Relaxed crystal structures

Pt3B (P6322), relaxed in r2SCAN:
{"group": "P6_322", "cell": {"a": 5.077, "c": 4.894}, "sites": [["B", "2c", "1/3", "2/3", 0.25], ["Pt", "6g", 0.3181, 0, 0]]}

Pt3B (P2221), relaxed in r2SCAN:
{"group": "P222_1", "cell": {"a": 3.83, "b": 7.266, "c": 3.962}, "sites": [["Pt", "2a", 0.2616, 0, 0], ["Pt", "2c", 0, 0.3478, 0.25], ["Pt", "2d", 0.5, 0.6477, 0.25], ["B", "2c", 0, 0.7832, 0.25]]}

Pt3Au (P-3m1), relaxed in r2SCAN:
{"group": "P-3m1", "cell": {"a": 5.618, "c": 13.892}, "sites": [["Pt", "2d", "1/3", "2/3", 0.0919], ["Au", "6i", 0.8326, 0.1674, 0.0852], ["Pt", "2c", 0, 0, 0.256], ["Pt", "6i", 0.4995, 0.5005, 0.256], ["Pt", "2d", "1/3", "2/3", 0.5825], ["Pt", "6i", 0.1667, 0.8333, 0.4195]]}

Pt3Au (R3m), relaxed in r2SCAN:
{"group": "R3m", "cell": {"a": 5.615, "c": 48.654}, "sites": [["Au", "3a", 0, 0, 0], ["Au", "9b", 0.5008, 0.4992, 0.0011], ["Pt", "3a", 0, 0, 0.7184], ["Au", "9b", 0.5, 0.5, 0.7174], ["Pt", "3a", 0, 0, 0.4332], ["Pt", "9b", 0.4993, 0.5007, 0.4325], ["Pt", "3a", 0, 0, 0.1457], ["Pt", "9b", 0.5, 0.5, 0.1462], ["Pt", "3a", 0, 0, 0.8588], ["Pt", "9b", 0.4997, 0.5003, 0.8589], ["Pt", "3a", 0, 0, 0.5718], ["Pt", "9b", 0.5001, 0.4999, 0.5718], ["Pt", "3a", 0, 0, 0.2856], ["Pt", "9b", 0.4997, 0.5003, 0.2851]]}

Pt3Au (P-3m1), relaxed in r2SCAN:
{"group": "P-3m1", "cell": {"a": 2.807, "c": 27.85}, "sites": [["Au", "1a", 0, 0, 0], ["Au", "2d", "1/3", "2/3", 0.0898], ["Pt", "2d", "1/3", "2/3", 0.8246], ["Pt", "2c", 0, 0, 0.2571], ["Pt", "2d", "1/3", "2/3", 0.3382], ["Pt", "2d", "1/3", "2/3", 0.5809], ["Pt", "1b", 0, 0, 0.5]]}

Pt3Au (P4/mmm), relaxed in r2SCAN:
{"group": "P4/mmm", "cell": {"a": 2.807, "c": 24.122}, "sites": [["Au", "1a", 0, 0, 0], ["Au", "2h", 0.5, 0.5, 0.0906], ["Pt", "2g", 0, 0, 0.177], ["Pt", "2h", 0.5, 0.5, 0.2578], ["Pt", "2g", 0, 0, 0.3383], ["Pt", "2h", 0.5, 0.5, 0.419], ["Pt", "1b", 0, 0, 0.5]]}
